Relaxed point defects in YSc2Mo4Si2Ge2 (Immm)

Each is one defect in a periodic cell, named by the atoms that it adds and removes. Nearby atoms may have rearranged, and its site needn't be the most stable one. Unless it was free, the lattice is the bulk crystal's, which may come from another functional.

One Y vacancy (Ge10Mo20Sc10Si10Y4), relaxed in r2SCAN:
54
Lattice="5.4632 -3.8857 -6.8642 -5.4632 3.8857 -6.8642 -3.6422 15.5427 0" pbc="T T T"
Sc -1.875 3.888 -12.169
Sc -1.821 11.657 -12.138
Mo 0.013 1.558 -11.23
Mo -0.013 6.213 -11.23
Mo -3.659 9.352 -11.181
Mo -3.617 13.976 -11.222
Si 1.834 -0.002 -10.545
Si -1.834 7.773 -10.545
Si -5.45 15.53 -10.539
Si 0 3.886 -10.114
Si -3.656 11.669 -10.053
Mo -1.804 2.305 -9.412
Mo 1.795 2.312 -9.401
Mo -1.795 5.459 -9.401
Mo -1.825 10.1 -9.382
Mo -5.488 13.223 -9.371
Mo -1.817 13.214 -9.382
Sc 0.01 7.821 -8.457
Sc -3.652 15.493 -8.457
Sc -3.589 7.769 -8.423
Ge -1.554 1.686 -6.864
Ge 1.501 1.72 -6.864
Y -3.533 3.901 -6.864
Y 3.533 3.87 -6.864
Ge -1.501 6.051 -6.864
Ge 1.554 6.085 -6.864
Ge -5.407 6.282 -6.864
Ge -5.519 9.26 -6.864
Ge -1.823 9.313 -6.864
Ge 1.915 9.298 -6.864
Y 0.034 11.648 -6.864
Y -3.676 11.666 -6.864
Ge -5.558 14.016 -6.864
Ge -1.819 14.001 -6.864
Sc -3.589 7.769 -5.305
Sc 0.01 7.821 -5.272
Sc -3.652 15.493 -5.272
Mo -5.488 13.223 -4.357
Mo -1.804 2.305 -4.317
Mo 1.795 2.312 -4.327
Mo -1.795 5.459 -4.327
Mo -1.825 10.1 -4.346
Mo -1.817 13.214 -4.346
Si -3.656 11.669 -3.675
Si 0 3.886 -3.614
Si 1.834 -0.002 -3.184
Si -1.834 7.773 -3.184
Si -5.45 15.53 -3.189
Mo 0.013 1.558 -2.499
Mo -0.013 6.213 -2.499
Mo -3.659 9.352 -2.548
Mo -3.617 13.976 -2.507
Sc -1.875 3.888 -1.559
Sc -1.821 11.657 -1.591

One Sc vacancy (Ge10Mo20Sc9Si10Y5), relaxed in r2SCAN:
54
Lattice="5.4632 -3.8857 -6.8642 -5.4632 3.8857 -6.8642 -3.6422 15.5427 0" pbc="T T T"
Sc -1.801 3.877 -12.165
Sc -1.821 11.75 -12.137
Mo 0.023 1.587 -11.264
Mo 0.013 6.196 -11.238
Mo -3.606 9.389 -11.231
Si 1.623 -0.171 -10.669
Si -5.216 15.385 -10.652
Si -1.828 7.75 -10.585
Si 0.013 3.898 -10.062
Si -3.631 11.676 -10
Mo -1.747 2.252 -9.383
Mo 1.78 2.251 -9.387
Mo -1.822 5.438 -9.385
Mo -1.816 10.075 -9.374
Mo -5.45 13.226 -9.34
Mo -1.857 13.246 -9.332
Mo -3.61 15.355 -8.566
Sc -0.019 7.735 -8.474
Sc -3.629 7.768 -8.466
Ge 1.83 9.198 -6.96
Ge -1.741 1.445 -6.912
Ge 1.766 1.419 -6.935
Y -3.627 3.8 -6.941
Y 0.015 3.915 -6.867
Ge -5.441 6.236 -6.89
Ge -1.851 6.239 -6.855
Ge 1.851 6.293 -6.877
Ge -5.46 9.266 -6.89
Y 0.022 11.639 -6.939
Ge -1.81 14.035 -6.875
Ge -5.422 14.067 -6.878
Ge -1.785 9.282 -6.848
Y -3.632 11.635 -6.846
Sc -3.64 7.765 -5.284
Sc 0.024 7.814 -5.263
Sc -3.623 15.505 -5.307
Mo -1.785 2.318 -4.357
Mo 1.788 2.287 -4.391
Mo -1.948 5.39 -4.353
Mo -5.453 13.229 -4.371
Mo -1.773 10.069 -4.312
Mo -1.688 13.166 -4.346
Si 0.01 3.925 -3.714
Si -3.613 11.647 -3.695
Si 1.853 -0.051 -3.208
Si -1.812 7.718 -3.19
Si -5.471 15.559 -3.197
Mo 0.044 1.563 -2.549
Mo 0.035 6.192 -2.505
Mo -3.616 9.32 -2.507
Mo -3.649 13.952 -2.544
Sc -1.837 3.872 -1.644
Sc -1.747 11.643 -1.634
Y -1.822 7.753 -0.034

One Mo vacancy (Ge10Mo19Sc10Si10Y5), relaxed in r2SCAN:
54
Lattice="5.4632 -3.8857 -6.8642 -5.4632 3.8857 -6.8642 -3.6422 15.5427 0" pbc="T T T"
Sc -1.836 11.628 -12.155
Sc -1.812 3.772 -12.109
Mo -0.015 6.105 -11.186
Mo -3.636 9.317 -11.221
Mo -3.652 13.936 -11.211
Si 1.663 0.156 -10.646
Si -1.795 7.765 -10.551
Si -5.325 15.705 -10.649
Si 0.006 3.747 -9.966
Si -3.641 11.621 -10.037
Mo -1.784 5.44 -9.369
Mo -1.815 10.075 -9.363
Mo -1.842 13.249 -9.388
Mo -5.434 13.259 -9.392
Mo -1.915 2.335 -9.333
Mo 1.926 2.333 -9.327
Sc -0.008 0.133 -8.488
Sc -3.611 7.778 -8.456
Sc 0.01 7.763 -8.444
Ge -1.874 1.533 -6.851
Y -3.662 3.936 -6.912
Y 0.004 3.857 -6.851
Ge -1.814 6.245 -6.853
Ge 1.825 6.235 -6.881
Ge -5.483 6.325 -6.939
Ge -5.472 9.216 -6.854
Ge 1.829 9.318 -6.861
Y -3.651 11.616 -6.86
Y -7.256 11.666 -6.867
Y -0.013 11.702 -6.924
Ge -1.867 14.035 -6.869
Ge -5.428 14.053 -6.89
Ge 1.848 1.518 -6.833
Ge -1.794 9.278 -6.84
Sc -0.015 0.022 -5.272
Sc -3.656 7.677 -5.251
Sc 0.024 7.756 -5.282
Mo 1.842 2.315 -4.353
Mo -5.447 13.222 -4.371
Mo -1.921 2.357 -4.333
Mo -1.79 5.462 -4.327
Mo -1.725 10.129 -4.347
Mo -1.888 13.219 -4.337
Si 0 3.876 -3.674
Si -3.661 11.607 -3.69
Si 1.798 0.017 -3.186
Si -1.794 7.81 -3.19
Si -5.488 15.55 -3.2
Mo -0.034 1.582 -2.53
Mo -0.006 6.2 -2.482
Mo -3.671 9.326 -2.509
Mo -3.663 13.969 -2.524
Sc -1.878 3.885 -1.611
Sc -1.816 11.651 -1.623

One Ge vacancy (Ge9Mo20Sc10Si10Y5), relaxed in r2SCAN:
54
Lattice="5.4632 -3.8857 -6.8642 -5.4632 3.8857 -6.8642 -3.6422 15.5427 0" pbc="T T T"
Sc -1.74 3.867 -12.155
Sc -1.818 11.651 -12.145
Mo -0.001 6.242 -11.205
Mo -3.646 9.356 -11.219
Mo -3.624 13.97 -11.233
Mo 0.019 1.562 -11.123
Si 1.849 -0.039 -10.524
Si -1.853 7.779 -10.515
Si -5.452 15.495 -10.534
Si -3.635 11.688 -10.065
Si -0.003 3.919 -10.036
Mo -1.789 2.292 -9.373
Mo 1.81 2.302 -9.37
Mo -1.85 5.458 -9.373
Mo -1.847 10.092 -9.356
Mo -5.486 13.208 -9.367
Mo -1.769 13.207 -9.364
Sc -3.725 7.756 -8.434
Sc -0.023 7.778 -8.446
Sc -3.614 15.506 -8.448
Ge -1.788 1.477 -6.864
Ge 1.842 1.478 -6.864
Y -3.635 3.832 -6.864
Y -0.001 3.907 -6.864
Y 3.634 3.916 -6.864
Ge -1.916 6.255 -6.864
Ge 1.797 6.295 -6.864
Ge -5.466 9.329 -6.864
Ge -1.869 9.261 -6.864
Ge 1.831 9.265 -6.864
Y 0.011 11.6 -6.864
Y -3.638 11.707 -6.864
Ge -5.457 14.049 -6.864
Ge -1.708 14.026 -6.864
Sc -3.725 7.756 -5.294
Sc -0.023 7.778 -5.282
Sc -3.614 15.506 -5.281
Mo -1.789 2.292 -4.356
Mo 1.81 2.302 -4.358
Mo -1.85 5.458 -4.355
Mo -1.847 10.092 -4.373
Mo -5.486 13.208 -4.361
Mo -1.769 13.207 -4.364
Si -0.003 3.919 -3.692
Si -3.635 11.688 -3.664
Si 1.849 -0.039 -3.204
Si -1.853 7.779 -3.213
Si -5.452 15.495 -3.195
Mo 0.019 1.562 -2.606
Mo -0.001 6.242 -2.524
Mo -3.646 9.356 -2.51
Mo -3.624 13.97 -2.496
Sc -1.74 3.867 -1.574
Sc -1.818 11.651 -1.584

One Si vacancy (Ge10Mo20Sc10Si9Y5), relaxed in r2SCAN:
54
Lattice="5.4632 -3.8857 -6.8642 -5.4632 3.8857 -6.8642 -3.6422 15.5427 0" pbc="T T T"
Sc -1.771 3.86 -12.132
Sc -1.847 11.713 -12.142
Mo 0.122 1.399 -11.221
Mo 0.002 6.148 -11.197
Mo -3.615 9.387 -11.188
Mo -3.54 14.127 -11.225
Si -1.797 7.775 -10.544
Si -5.495 15.532 -10.53
Si 0.036 3.784 -10.043
Si -3.633 11.762 -10.045
Mo 1.831 2.131 -9.469
Mo -1.831 13.412 -9.469
Mo -1.844 2.29 -9.397
Mo -1.777 5.429 -9.389
Mo -1.831 10.126 -9.363
Mo -5.538 13.226 -9.375
Sc -3.605 7.768 -8.453
Sc 0 7.771 -8.435
Sc -3.732 15.543 -8.431
Y -3.642 3.886 -6.96
Ge 1.825 1.416 -6.86
Ge -1.872 1.536 -6.862
Y 0.006 3.828 -6.865
Ge -5.412 6.235 -6.862
Ge -1.799 6.221 -6.856
Ge 1.811 6.216 -6.858
Ge -5.404 9.3 -6.856
Ge -1.811 9.326 -6.858
Ge 1.799 9.322 -6.856
Y -0.006 11.714 -6.865
Ge -5.523 14.014 -6.856
Ge -1.825 14.127 -6.86
Y 3.637 3.83 -6.849
Y -3.637 11.713 -6.849
Sc -3.617 7.715 -5.278
Sc 0 7.771 -5.26
Sc -3.692 15.569 -5.268
Mo 1.852 2.319 -4.368
Mo -1.943 2.487 -4.357
Mo -1.923 5.301 -4.361
Mo -1.852 13.224 -4.368
Mo -1.848 10.042 -4.324
Mo -5.465 13.281 -4.332
Si 0.032 3.897 -3.666
Si -3.666 11.653 -3.68
Si 1.821 0 -3.213
Si -1.83 7.666 -3.18
Si -5.499 15.644 -3.179
Mo 0.022 1.596 -2.533
Mo 0.075 6.203 -2.511
Mo -3.632 9.303 -2.499
Mo -3.686 13.999 -2.525
Sc -1.731 3.885 -1.566
Sc -1.859 11.661 -1.589
